Relaxed structures from a DFT study of interstitial H in amorphous In-Ga oxide (In:Ga = 1:1)

They can include metastable forms and reference structures, such as a clean host or a free molecule. Learned potentials proposed many of the starting structures, and made any amorphous part.

A periodic cell (Ga36HIn36O108, charge +1), relaxed in HSE06:
181
Lattice="13.2648 0 0 0 13.2648 0 0 0 13.2648" pbc="T T T"
In 3.84 0.222 0.093
O 8.012 4.744 0.204
Ga 6.949 3.206 0.398
In 3.301 3.356 0.371
O 1.2 3.729 0.423
O 7.727 11.901 0.679
In 12.738 2.491 0.831
Ga 6.995 6.169 0.773
In 7.487 9.666 0.818
O 11.859 8.349 0.905
O 8.143 1.961 0.993
O 8.064 7.655 0.988
O 9.55 9.823 0.962
O 5.31 3.228 1.156
O 2.877 1.469 1.445
O 3.317 5.226 1.359
In 4.19 10.044 1.383
Ga 10.293 11.488 1.411
O 4.564 12.059 1.39
O 10.669 2.689 1.54
O 4.087 8.023 1.548
In 0.584 8.471 1.499
O 10.477 5.616 1.567
O 1.901 10.159 1.648
In 0.86 12.097 1.564
O 13.219 0.732 1.877
In 10.066 7.833 1.925
Ga 6.354 12.172 1.891
O 12.088 11.441 2.273
In 1.456 4.873 2.393
O 9.833 13.019 2.366
O 6.435 5.739 2.505
O 0.661 6.732 2.544
Ga 11.009 4.188 2.614
O 6.569 10.441 2.556
O 12.896 3.759 2.656
O 6.54 0.418 2.857
In 4.86 4.221 2.929
In 8.405 1.274 2.951
In 11.668 0.236 3.165
Ga 2.486 1.697 3.199
O 2.818 3.489 3.272
O 10.486 9.514 3.359
O 1.601 12.162 3.536
In 4.242 7.599 3.56
O 4.168 9.862 3.611
O 0.21 9.234 3.665
O 9.048 7.349 3.783
Ga 7.288 6.647 3.864
In 2.14 10.141 3.93
Ga 12.055 10.374 3.904
O 8.685 2.96 4.229
O 5.846 2.896 4.325
O 4.201 5.633 4.277
O 6.147 7.974 4.348
O 11.001 4.417 4.43
O 3.514 0.872 4.462
O 11.509 1.767 4.522
In 5.513 0.805 4.631
O 1.034 1.647 4.567
In 0.393 7.181 4.575
O 2.446 7.931 4.633
In 6.072 10.123 4.606
In 12.938 3.42 4.787
O 1.128 5.157 4.751
O 12.371 12.148 4.816
Ga 9.648 9.064 4.897
Ga 0.739 13.049 4.881
O 8.753 0.57 5.108
O 7.77 5.416 5.167
Ga 9.912 2.076 5.335
Ga 7.144 3.7 5.332
In 9.909 5.97 5.278
O 11.751 7.045 5.3
O 6.15 12.19 5.264
O 8.199 10.129 5.425
Ga 2.869 5.2 5.456
O 11.399 9.851 5.728
O 2.176 10.115 6.007
In 8.059 12.149 6.145
H 7.919 1.595 6.181
In 2.64 1.604 6.252
O 9.528 7.955 6.426
O 2.634 3.694 6.525
Ga 2.573 8.291 6.523
O 1.618 13.046 6.489
O 7.56 2.374 6.676
O 3.429 6.52 6.724
O 5.893 9.455 6.724
O 4.609 1.466 6.948
O 12.834 3.825 6.914
O 0.833 7.702 6.891
O 5.768 4.294 6.972
In 11.674 11.455 6.959
In 11.622 8.101 7.077
O 10.258 2.33 7.177
O 9.863 5.127 7.198
Ga 2.114 11.424 7.229
O 12.069 0.175 7.31
In 7.781 8.775 7.277
O 9.75 12.276 7.368
In 5.269 6.204 7.566
Ga 11.144 3.908 7.72
O 3.864 11.688 7.723
Ga 1.223 3.77 7.777
O 7.197 6.825 7.841
Ga 4.998 2.999 7.969
Ga 4.81 10.127 7.984
O 6.94 12.321 8
O 3.43 8.885 8.092
O 0.486 11.312 8.135
Ga 10.458 0.665 8.185
O 1.484 1.993 8.214
In 5.151 13.225 8.325
Ga 8.566 5.698 8.447
Ga 7.976 2.353 8.54
Ga 0.825 6.828 8.521
O 12.272 6.789 8.548
O 11.493 9.724 8.534
O 8.385 10.072 8.724
In 0.184 0.288 8.756
O 1.712 5.231 8.821
O 6.229 2.053 9.047
O 8.815 0.836 9.083
O 8.328 4.007 9.29
Ga 8.287 12.095 9.266
O 3.8 3.417 9.371
O 9.549 6.968 9.365
O 11.355 4.153 9.509
O 4.785 6.079 9.619
Ga 9.968 9.931 9.612
O 11.589 1.026 9.749
O 1.367 8.012 9.845
In 0.009 10.057 9.776
O 5.052 10.151 9.823
O 4.151 0.571 9.954
Ga 3.269 5.096 9.99
O 9.984 11.74 10.01
In 3.242 9.056 10.203
O 1.477 0.179 10.278
In 2.46 1.949 10.251
In 11.339 6.129 10.252
O 1.885 10.481 10.739
O 0.699 3.03 10.877
O 7.498 5.944 10.859
O 7.301 11.688 10.907
O 12.78 11.783 10.919
In 5.457 1.752 11.021
In 11.815 2.765 10.963
Ga 8.701 7.428 11.001
O 7.015 8.361 11.008
Ga 5.787 6.888 11.125
Ga 8.069 4.245 11.235
O 13.233 5.986 11.203
O 9.689 9.042 11.19
Ga 6.315 10.089 11.156
O 12.52 8.822 11.294
Ga 1.281 12.066 11.431
In 11.004 12.894 11.429
O 4.142 7.827 11.502
Ga 0.619 7.638 11.559
O 2.668 5.058 11.726
O 6.749 3.104 11.804
O 10.103 6.364 11.934
O 9.653 3.467 11.983
Ga 0.771 4.508 12.002
O 9.101 0.493 12.134
O 3.595 2.018 12.094
Ga 7.531 12.838 12.388
O 5.859 0.388 12.545
O 11.536 1.409 12.592
In 11.095 9.517 12.637
O 12.079 4.13 12.683
O 5.593 6.189 12.86
O 5.777 10 12.948
O 11.08 11.559 13.021
Ga 10.351 4.939 13.091
O 1.591 7.712 13.062
O 1.948 12.482 13.069
Ga 9.714 1.928 13.203
In 3.539 6.766 13.214

A periodic cell (Ga36HIn36O108, charge -1), relaxed in r2SCAN:
181
Lattice="13.2648 0 0 0 13.2648 0 0 0 13.2648" pbc="T T T"
In 3.82 0.313 0.121
Ga 6.95 3.226 0.31
In 3.302 3.438 0.256
O 8.029 4.745 0.283
O 1.196 3.754 0.417
Ga 7.022 6.215 0.741
O 7.694 11.973 0.654
O 8.097 1.897 0.813
In 7.542 9.752 0.773
In 12.706 2.539 0.929
O 8.104 7.71 0.893
O 11.876 8.27 0.909
O 9.617 9.887 0.934
O 5.309 3.261 1.078
In 4.174 10.058 1.308
O 10.612 2.734 1.434
O 3.321 5.234 1.407
Ga 10.504 11.478 1.363
O 4.524 12.088 1.356
O 2.882 1.607 1.492
O 4.129 8.031 1.493
In 0.598 8.457 1.534
O 1.907 10.147 1.637
In 0.838 12.099 1.61
O 10.3 5.54 1.666
In 10.07 7.776 1.93
Ga 6.311 12.214 1.867
O 13.151 0.704 1.95
O 9.968 13.038 2.184
O 12.157 11.361 2.316
In 1.437 4.84 2.441
O 6.398 5.882 2.47
O 6.614 10.495 2.532
O 0.664 6.727 2.587
O 6.473 0.521 2.745
O 13.089 3.56 2.736
In 8.44 1.172 2.755
Ga 10.281 3.99 2.783
In 4.9 4.263 2.863
In 11.618 0.321 3.329
Ga 2.476 1.778 3.269
O 10.526 9.456 3.343
O 2.891 3.56 3.499
In 4.31 7.583 3.505
O 4.216 9.88 3.522
O 1.628 12.095 3.577
O 8.94 2.998 3.701
O 9.012 7.391 3.78
O 0.251 9.221 3.753
Ga 7.266 6.693 3.885
Ga 12.071 10.338 3.942
In 2.205 10.093 3.962
O 5.899 3.018 4.328
O 4.326 5.637 4.297
O 3.54 0.864 4.448
O 11.006 4.545 4.388
O 6.157 8.031 4.419
In 5.566 0.945 4.606
In 0.425 7.158 4.646
O 2.518 7.911 4.573
In 6.071 10.215 4.579
O 1.036 1.577 4.655
O 11.356 1.854 4.662
O 8.882 0.527 4.789
In 12.829 3.429 4.794
O 1.115 5.135 4.778
Ga 9.626 9.113 4.881
O 12.377 12.152 4.852
Ga 0.79 12.986 4.928
O 7.769 5.429 5.132
O 6.188 12.31 5.171
Ga 2.91 4.992 5.324
In 9.905 6.039 5.287
Ga 9.588 2.184 5.363
O 11.758 7.097 5.357
O 8.22 10.229 5.377
Ga 6.83 3.933 5.622
O 11.34 9.876 5.733
O 2.522 10.033 6.049
In 8.106 12.299 6.03
In 2.646 1.5 6.297
O 7.905 2.65 6.426
O 9.453 8.003 6.417
O 2.661 3.587 6.544
Ga 2.733 8.126 6.48
O 1.729 12.861 6.527
O 3.31 6.288 6.657
O 5.894 9.717 6.674
O 4.684 1.53 6.869
O 12.854 3.89 6.939
O 0.928 7.752 6.871
In 11.615 11.508 6.948
O 5.669 4.436 7.035
In 11.521 8.111 7.136
O 10.306 2.433 7.214
O 9.919 5.276 7.232
In 7.703 8.888 7.248
H 4.526 11.814 7.208
O 12.156 0.225 7.346
Ga 1.921 11.189 7.298
O 9.768 12.42 7.32
In 5.118 6.467 7.661
Ga 1.245 3.733 7.775
Ga 11.169 4.012 7.756
O 7.156 6.913 7.845
Ga 4.661 10.163 7.944
O 7.115 12.533 7.905
Ga 4.976 3.035 7.976
O 3.937 8.365 7.975
O 0.23 11.147 8.023
Ga 10.541 0.795 8.162
O 1.467 1.935 8.243
In 5.216 13.177 8.164
Ga 8.079 2.438 8.29
Ga 8.57 5.826 8.442
Ga 0.878 6.81 8.463
O 12.32 6.789 8.536
O 11.373 9.666 8.584
O 8.325 10.153 8.725
O 2.979 10.763 8.676
In 0.154 0.163 8.913
O 6.334 2.14 8.91
O 1.736 5.2 8.851
O 8.897 0.977 9.079
O 8.357 4.084 9.181
Ga 8.368 12.244 9.214
O 3.815 3.375 9.409
O 9.576 7.056 9.415
O 11.368 4.255 9.553
Ga 9.871 9.937 9.643
O 4.846 5.961 9.693
O 4.23 0.59 9.784
O 11.62 1.075 9.783
O 1.404 8.062 9.756
In 13.211 9.982 9.762
O 5.162 10.134 9.762
Ga 3.282 5.057 10.023
O 10.022 11.766 9.974
O 1.668 0.006 10.248
In 2.454 1.89 10.225
In 3.237 9.215 10.158
In 11.407 6.25 10.322
O 12.812 11.881 10.699
In 5.503 1.759 10.89
O 0.716 3.013 10.895
O 7.533 5.946 10.892
O 7.338 11.761 10.852
In 11.804 2.822 10.977
O 7.02 8.359 11.015
Ga 8.095 4.209 11.064
Ga 5.772 6.914 11.112
Ga 8.706 7.431 11.075
Ga 6.391 10.127 11.095
O 0.086 6.01 11.169
O 12.418 8.637 11.196
O 1.653 10.229 11.163
O 9.591 9.117 11.263
O 4.088 7.849 11.433
In 11.036 12.895 11.423
Ga 0.719 7.692 11.516
Ga 1.274 11.989 11.487
O 6.734 3.163 11.715
O 2.728 5.005 11.783
O 9.639 3.484 11.93
O 3.611 1.999 12.041
Ga 0.745 4.511 12.022
O 10.136 6.426 12.02
O 9.146 0.458 12.079
Ga 7.52 12.892 12.353
O 5.85 0.441 12.484
O 11.566 1.42 12.594
In 11.108 9.425 12.634
O 12.062 4.192 12.685
O 5.595 6.207 12.844
O 5.807 10.047 12.895
O 11.344 11.495 12.971
Ga 9.729 1.916 13.131
O 1.583 7.668 13.084
O 1.894 12.575 13.103
Ga 10.294 4.929 13.15
In 3.539 6.771 13.19

A periodic cell (Ga36HIn36O108, charge -1), relaxed in HSE06:
181
Lattice="13.2648 0 0 0 13.2648 0 0 0 13.2648" pbc="T T T"
In 3.812 0.313 0.124
Ga 6.945 3.225 0.32
In 3.292 3.43 0.264
O 7.999 4.75 0.277
O 1.188 3.742 0.401
O 7.686 11.972 0.659
O 8.11 1.915 0.836
Ga 7.015 6.22 0.752
In 7.538 9.751 0.805
In 12.708 2.537 0.928
O 8.094 7.716 0.933
O 11.857 8.279 0.92
O 9.607 9.889 0.949
O 5.302 3.272 1.083
In 4.162 10.059 1.333
O 4.526 12.078 1.333
O 10.627 2.743 1.424
O 3.302 5.232 1.378
Ga 10.505 11.476 1.37
O 2.892 1.603 1.495
O 4.106 8.039 1.508
In 0.586 8.446 1.529
O 10.287 5.537 1.645
O 1.893 10.133 1.641
In 0.84 12.087 1.616
O 13.134 0.686 1.925
In 10.06 7.779 1.94
Ga 6.304 12.213 1.863
O 9.976 13.022 2.225
O 12.165 11.342 2.303
In 1.443 4.848 2.433
O 6.407 5.872 2.481
O 6.605 10.505 2.544
O 0.665 6.728 2.588
O 6.484 0.51 2.749
O 13.132 3.539 2.731
In 8.447 1.156 2.762
Ga 10.263 3.99 2.767
In 4.907 4.261 2.867
In 11.637 0.325 3.327
Ga 2.487 1.791 3.27
O 10.53 9.447 3.357
O 2.898 3.57 3.474
In 4.309 7.591 3.511
O 4.211 9.886 3.535
O 1.642 12.078 3.566
O 8.952 2.98 3.696
O 9.022 7.382 3.791
O 0.252 9.215 3.757
Ga 7.27 6.692 3.891
Ga 12.076 10.334 3.937
In 2.2 10.079 3.969
O 5.902 3.013 4.34
O 11.012 4.565 4.35
O 4.306 5.642 4.265
O 6.158 8.037 4.398
O 3.555 0.888 4.452
In 5.572 0.939 4.594
O 1.05 1.563 4.636
O 11.357 1.858 4.642
In 0.427 7.157 4.644
O 2.521 7.91 4.575
In 6.072 10.218 4.586
O 8.852 0.531 4.805
In 12.82 3.436 4.771
O 1.117 5.142 4.763
O 12.398 12.16 4.834
Ga 9.632 9.124 4.894
Ga 0.818 12.978 4.914
O 7.775 5.424 5.131
O 6.197 12.313 5.173
Ga 2.907 5.001 5.315
In 9.923 6.042 5.283
Ga 9.586 2.169 5.361
O 11.771 7.1 5.379
O 8.222 10.232 5.382
Ga 6.835 3.932 5.631
O 11.351 9.89 5.737
O 2.493 10.021 6.049
In 8.103 12.295 6.046
In 2.649 1.501 6.296
O 7.918 2.669 6.445
O 9.464 8.014 6.422
O 2.639 3.583 6.514
Ga 2.736 8.116 6.481
O 1.752 12.855 6.508
O 3.341 6.285 6.639
O 5.912 9.723 6.682
O 4.671 1.527 6.894
O 12.852 3.884 6.914
O 0.943 7.727 6.875
In 11.635 11.513 6.945
O 5.67 4.427 7.044
In 11.523 8.125 7.141
O 10.324 2.411 7.194
O 9.922 5.257 7.215
H 4.529 11.817 7.199
In 7.712 8.884 7.252
Ga 1.929 11.19 7.3
O 9.783 12.413 7.304
O 12.162 0.21 7.369
Ga 11.17 3.988 7.734
In 5.121 6.453 7.674
Ga 1.242 3.735 7.755
O 7.157 6.906 7.827
O 7.11 12.544 7.917
Ga 4.982 3.027 7.99
O 3.95 8.35 7.962
Ga 4.677 10.133 7.959
O 0.244 11.157 8.038
Ga 10.534 0.782 8.158
O 1.466 1.942 8.237
In 5.2 13.163 8.162
Ga 8.069 2.44 8.305
Ga 8.569 5.808 8.417
Ga 0.871 6.822 8.477
O 12.315 6.821 8.553
O 11.386 9.676 8.589
O 8.34 10.149 8.715
O 3.002 10.747 8.659
O 1.727 5.205 8.833
In 0.144 0.182 8.935
O 6.335 2.157 8.935
O 8.894 0.974 9.065
O 8.359 4.087 9.193
Ga 8.354 12.239 9.226
O 3.799 3.387 9.396
O 9.568 7.021 9.403
O 11.381 4.226 9.531
Ga 9.881 9.949 9.641
O 4.829 5.975 9.699
O 4.241 0.609 9.776
O 11.61 1.076 9.784
O 1.405 8.063 9.773
In 13.211 10.017 9.783
O 5.156 10.122 9.779
Ga 3.268 5.064 10.015
O 10.009 11.774 9.981
O 1.665 0.033 10.25
In 2.463 1.902 10.216
In 3.229 9.222 10.166
In 11.391 6.203 10.295
O 12.815 11.915 10.716
In 5.503 1.752 10.904
O 0.718 3.014 10.883
O 7.516 5.948 10.907
O 7.333 11.749 10.862
In 11.82 2.813 10.972
Ga 8.704 7.422 11.049
O 7.021 8.357 11.01
Ga 8.081 4.218 11.081
Ga 5.763 6.925 11.124
Ga 6.383 10.117 11.116
O 1.67 10.271 11.132
O 0.057 6.013 11.172
O 12.45 8.706 11.235
O 9.614 9.093 11.241
O 4.077 7.859 11.439
In 11.02 12.902 11.429
Ga 0.699 7.689 11.516
Ga 1.281 12.017 11.487
O 6.737 3.146 11.725
O 2.708 5.011 11.767
O 9.63 3.498 11.939
O 3.61 2 12.044
Ga 0.75 4.51 12.008
O 10.139 6.409 11.988
O 9.134 0.464 12.09
Ga 7.516 12.883 12.358
O 5.843 0.429 12.481
O 11.556 1.428 12.584
In 11.089 9.425 12.643
O 12.065 4.181 12.668
O 5.585 6.244 12.86
O 5.821 10.032 12.916
O 11.299 11.492 12.962
Ga 9.724 1.933 13.125
Ga 10.318 4.933 13.134
O 1.57 7.669 13.081
O 1.894 12.569 13.114
In 3.53 6.787 13.195

A periodic cell (Ga36HIn36O108, charge -1), relaxed in r2SCAN:
181
Lattice="13.2648 0 0 0 13.2648 0 0 0 13.2648" pbc="T T T"
In 3.866 0.279 0.153
O 7.984 4.648 0.209
Ga 6.923 3.104 0.331
In 3.346 3.408 0.254
O 1.233 3.756 0.39
Ga 6.946 6.076 0.716
O 7.715 11.89 0.81
O 8.117 1.835 0.869
In 12.747 2.557 0.901
O 7.978 7.587 0.873
O 11.844 8.257 0.92
In 7.484 9.666 0.883
O 9.554 9.648 1
O 5.313 3.209 1.143
O 2.857 1.57 1.442
O 3.344 5.201 1.41
In 4.154 10.024 1.37
O 10.658 2.638 1.452
In 0.564 8.483 1.541
O 4.489 12.055 1.46
O 10.273 5.422 1.615
O 4.125 7.993 1.584
Ga 10.399 11.27 1.635
In 0.91 12.137 1.587
In 9.991 7.571 1.692
O 1.93 10.142 1.665
O 13.246 0.76 1.918
Ga 6.275 12.157 1.944
O 12.277 11.408 2.245
O 9.941 12.966 2.3
In 1.48 4.833 2.456
O 6.434 5.81 2.488
O 0.734 6.737 2.563
O 6.583 10.45 2.64
O 13.076 3.621 2.713
O 6.467 0.44 2.849
In 8.431 1.095 2.821
Ga 10.295 3.897 2.787
In 4.896 4.256 2.911
In 11.671 0.333 3.212
Ga 2.515 1.762 3.214
O 2.911 3.536 3.444
O 10.368 10.19 3.405
In 4.304 7.628 3.608
O 4.193 9.877 3.637
O 1.671 12.161 3.564
O 8.931 2.963 3.695
O 9.133 7.556 3.667
O 0.194 9.229 3.688
Ga 7.359 6.77 3.773
In 2.157 10.133 3.946
Ga 12.132 10.486 3.941
O 5.946 3.024 4.336
O 4.325 5.67 4.348
O 3.583 0.898 4.423
O 11.005 4.543 4.364
O 6.225 8.044 4.38
O 1.057 1.653 4.607
O 11.334 1.837 4.568
In 0.435 7.176 4.603
O 2.478 7.966 4.648
In 5.614 0.94 4.689
In 6.051 10.218 4.682
In 12.821 3.419 4.763
O 1.181 5.183 4.796
Ga 9.637 9.261 4.805
O 12.432 12.202 4.829
O 8.637 0.598 4.936
Ga 0.814 13.062 4.902
O 7.855 5.512 5.036
In 9.962 6.083 5.261
O 11.811 7.08 5.348
Ga 9.591 2.172 5.369
Ga 2.929 5.188 5.438
O 6.101 12.286 5.449
Ga 6.919 4.001 5.54
O 8.161 10.225 5.46
O 11.451 9.858 5.718
O 2.212 10.136 6.036
In 2.67 1.643 6.207
In 8.099 12.271 6.217
O 9.543 8.033 6.293
O 8.018 2.845 6.447
O 1.718 13.045 6.506
O 2.752 3.728 6.583
Ga 2.593 8.325 6.551
O 3.405 6.555 6.739
O 5.828 9.385 6.741
O 4.693 1.573 6.814
O 12.901 3.916 6.895
O 5.689 4.453 6.94
O 0.846 7.766 6.92
In 11.756 11.493 6.949
O 10.431 2.394 7.132
In 11.599 8.173 7.103
O 9.965 5.257 7.206
In 7.792 8.777 7.189
O 9.905 12.412 7.191
O 12.234 0.224 7.266
Ga 2.179 11.435 7.274
In 5.251 6.407 7.584
Ga 11.207 3.976 7.708
Ga 1.274 3.802 7.768
O 7.241 6.815 7.789
O 3.932 11.69 7.761
Ga 4.959 3.094 7.931
In 5.256 0.021 8.127
Ga 10.58 0.739 8.087
O 3.471 8.883 8.142
Ga 4.868 10.133 8.069
O 7.053 12.337 8.115
O 1.545 2.019 8.204
O 0.544 11.299 8.171
Ga 8.066 2.524 8.281
Ga 8.631 5.743 8.439
Ga 0.823 6.858 8.525
O 12.271 6.89 8.604
O 11.428 9.834 8.561
O 8.256 9.91 8.745
In 0.259 0.316 8.784
O 6.316 2.193 8.813
O 1.716 5.269 8.836
O 8.929 1.044 8.917
O 3.805 3.491 9.339
O 8.385 4.08 9.263
O 9.571 6.977 9.425
O 11.419 4.199 9.514
O 4.792 6.142 9.626
Ga 9.807 10.083 9.59
Ga 8.148 12.623 9.622
O 4.215 0.666 9.747
O 11.652 0.999 9.732
In 13.239 10.042 9.791
O 1.392 8.016 9.87
O 5.059 10.164 9.909
Ga 3.276 5.142 9.989
O 9.873 11.9 9.953
In 2.545 1.963 10.238
O 1.561 0.163 10.304
In 11.353 6.167 10.314
In 3.248 9.064 10.256
H 7.13 0.439 10.426
O 0.741 3.03 10.844
O 1.857 10.458 10.809
In 5.658 1.56 10.904
In 11.839 2.739 10.934
O 7.514 5.938 10.924
Ga 8.701 7.454 11.04
O 12.782 11.764 10.971
O 6.994 8.319 11.098
Ga 8.061 4.204 11.175
O 0.006 5.987 11.211
Ga 5.783 6.853 11.161
O 9.671 9.094 11.165
Ga 6.326 10.039 11.241
O 7.438 11.493 11.152
O 12.498 8.765 11.295
Ga 1.291 12.068 11.468
In 11.02 12.832 11.49
Ga 0.644 7.642 11.581
O 4.152 7.836 11.566
O 6.7 3.106 11.734
O 2.705 5.054 11.74
O 9.65 3.425 11.933
O 3.697 1.988 12.043
Ga 0.772 4.493 11.992
O 9.122 0.418 12.116
O 10.123 6.4 12.05
Ga 7.535 12.798 12.502
O 11.578 1.381 12.571
In 11.07 9.477 12.639
O 5.861 0.363 12.664
O 12.079 4.124 12.661
O 5.518 6.051 12.838
O 5.732 9.966 13.038
Ga 10.331 4.842 13.098
O 1.598 7.739 13.092
O 11.018 11.481 13.115
O 1.982 12.509 13.089
Ga 9.742 1.858 13.156
In 3.519 6.757 13.26

A periodic cell (Ga36HIn36O108, charge -1), relaxed in HSE06:
181
Lattice="13.2648 0 0 0 13.2648 0 0 0 13.2648" pbc="T T T"
In 3.855 0.275 0.153
O 7.946 4.66 0.2
Ga 6.915 3.11 0.342
In 3.329 3.389 0.28
O 1.224 3.743 0.373
Ga 6.936 6.09 0.728
O 7.693 11.887 0.8
O 8.126 1.862 0.889
In 12.75 2.557 0.904
O 7.971 7.597 0.91
O 11.824 8.258 0.934
In 7.481 9.671 0.907
O 9.546 9.654 1.008
O 5.305 3.221 1.153
O 10.671 2.65 1.444
O 3.323 5.201 1.381
In 4.144 10.019 1.381
O 4.49 12.041 1.438
O 2.863 1.554 1.452
In 0.553 8.474 1.541
O 10.256 5.423 1.592
O 4.099 7.996 1.594
Ga 10.418 11.263 1.632
In 0.906 12.126 1.591
In 9.979 7.573 1.708
O 1.919 10.128 1.669
O 13.218 0.741 1.896
Ga 6.267 12.156 1.94
O 12.284 11.388 2.239
O 9.95 12.95 2.317
In 1.486 4.849 2.454
O 6.439 5.804 2.499
O 0.721 6.74 2.57
O 13.12 3.607 2.71
O 6.583 10.461 2.65
In 8.437 1.078 2.821
Ga 10.274 3.899 2.772
O 6.479 0.43 2.854
In 4.904 4.253 2.919
In 11.674 0.332 3.213
Ga 2.519 1.775 3.22
O 2.92 3.544 3.41
O 10.388 10.162 3.411
In 4.303 7.634 3.61
O 4.194 9.877 3.638
O 1.675 12.145 3.555
O 8.943 2.941 3.694
O 9.136 7.541 3.677
O 0.203 9.23 3.7
Ga 7.357 6.761 3.788
Ga 12.14 10.485 3.944
In 2.161 10.124 3.951
O 5.948 3.015 4.348
O 11.011 4.564 4.325
O 4.307 5.673 4.323
O 3.589 0.92 4.43
O 6.221 8.043 4.37
O 1.067 1.646 4.594
O 11.344 1.843 4.551
In 0.438 7.178 4.606
In 5.609 0.93 4.678
In 12.813 3.422 4.742
O 2.484 7.966 4.653
In 6.056 10.218 4.682
O 1.19 5.198 4.787
Ga 9.641 9.264 4.813
O 12.441 12.212 4.813
O 8.659 0.58 4.932
Ga 0.829 13.058 4.886
O 7.865 5.497 5.037
In 9.979 6.084 5.26
Ga 9.599 2.15 5.365
Ga 2.93 5.202 5.438
O 11.822 7.086 5.365
O 6.12 12.29 5.43
Ga 6.933 3.983 5.547
O 8.168 10.226 5.46
O 11.463 9.87 5.732
O 2.234 10.134 6.037
In 2.667 1.64 6.213
In 8.101 12.27 6.219
O 9.55 8.037 6.294
O 8.029 2.833 6.459
O 1.733 13.038 6.483
O 2.735 3.724 6.559
Ga 2.601 8.319 6.555
O 3.442 6.558 6.728
O 5.848 9.42 6.745
O 4.678 1.556 6.837
O 12.9 3.908 6.87
O 5.693 4.428 6.946
O 0.862 7.756 6.923
In 11.749 11.496 6.956
O 10.449 2.376 7.113
In 11.598 8.185 7.105
O 9.967 5.239 7.193
In 7.793 8.773 7.185
O 9.904 12.415 7.196
O 12.238 0.199 7.292
Ga 2.182 11.436 7.269
In 5.259 6.364 7.605
Ga 11.211 3.958 7.69
Ga 1.271 3.799 7.751
O 7.24 6.807 7.769
O 3.933 11.686 7.775
Ga 4.96 3.074 7.941
In 5.244 0.015 8.147
Ga 10.582 0.738 8.091
O 3.472 8.879 8.147
Ga 4.862 10.125 8.073
O 7.055 12.374 8.112
O 1.536 2.018 8.197
O 0.56 11.305 8.178
Ga 8.057 2.523 8.297
Ga 8.629 5.729 8.42
Ga 0.817 6.87 8.534
O 12.267 6.918 8.611
O 11.441 9.848 8.569
O 8.285 9.907 8.719
In 0.254 0.318 8.806
O 6.314 2.193 8.829
O 1.707 5.274 8.814
O 8.936 1.053 8.922
O 3.786 3.496 9.322
O 8.372 4.086 9.27
O 9.564 6.952 9.412
O 11.424 4.178 9.496
O 4.783 6.137 9.632
Ga 9.815 10.091 9.59
Ga 8.149 12.634 9.62
O 11.656 1.009 9.73
O 4.226 0.685 9.758
In 13.238 10.077 9.806
O 1.386 8.019 9.88
O 5.052 10.151 9.913
Ga 3.26 5.144 9.98
O 9.864 11.902 9.976
In 2.549 1.973 10.239
O 1.576 0.177 10.302
In 11.343 6.133 10.284
In 3.236 9.07 10.254
H 7.151 0.46 10.453
O 0.745 3.037 10.83
O 1.862 10.476 10.801
In 5.658 1.56 10.921
In 11.859 2.734 10.928
O 7.499 5.946 10.929
Ga 8.698 7.448 11.015
O 12.792 11.814 10.958
O 6.993 8.323 11.088
O 9.688 9.076 11.149
O 7.409 11.501 11.14
Ga 8.047 4.219 11.197
O 13.245 5.996 11.214
Ga 5.773 6.867 11.168
O 12.534 8.832 11.335
Ga 6.314 10.036 11.253
Ga 1.302 12.084 11.465
In 11.013 12.833 11.508
Ga 0.628 7.646 11.581
O 4.131 7.838 11.557
O 6.698 3.1 11.744
O 2.683 5.069 11.719
O 9.638 3.443 11.948
Ga 0.777 4.498 11.98
O 10.129 6.385 12.015
O 9.12 0.413 12.145
O 3.684 1.993 12.054
Ga 7.524 12.795 12.495
O 11.567 1.391 12.558
O 12.085 4.113 12.646
In 11.053 9.46 12.646
O 5.846 0.36 12.666
O 5.512 6.097 12.852
Ga 10.36 4.852 13.081
O 1.577 7.723 13.098
O 5.739 9.945 13.054
O 11.022 11.461 13.106
O 1.977 12.503 13.097
Ga 9.737 1.877 13.152
In 3.508 6.768 13.259
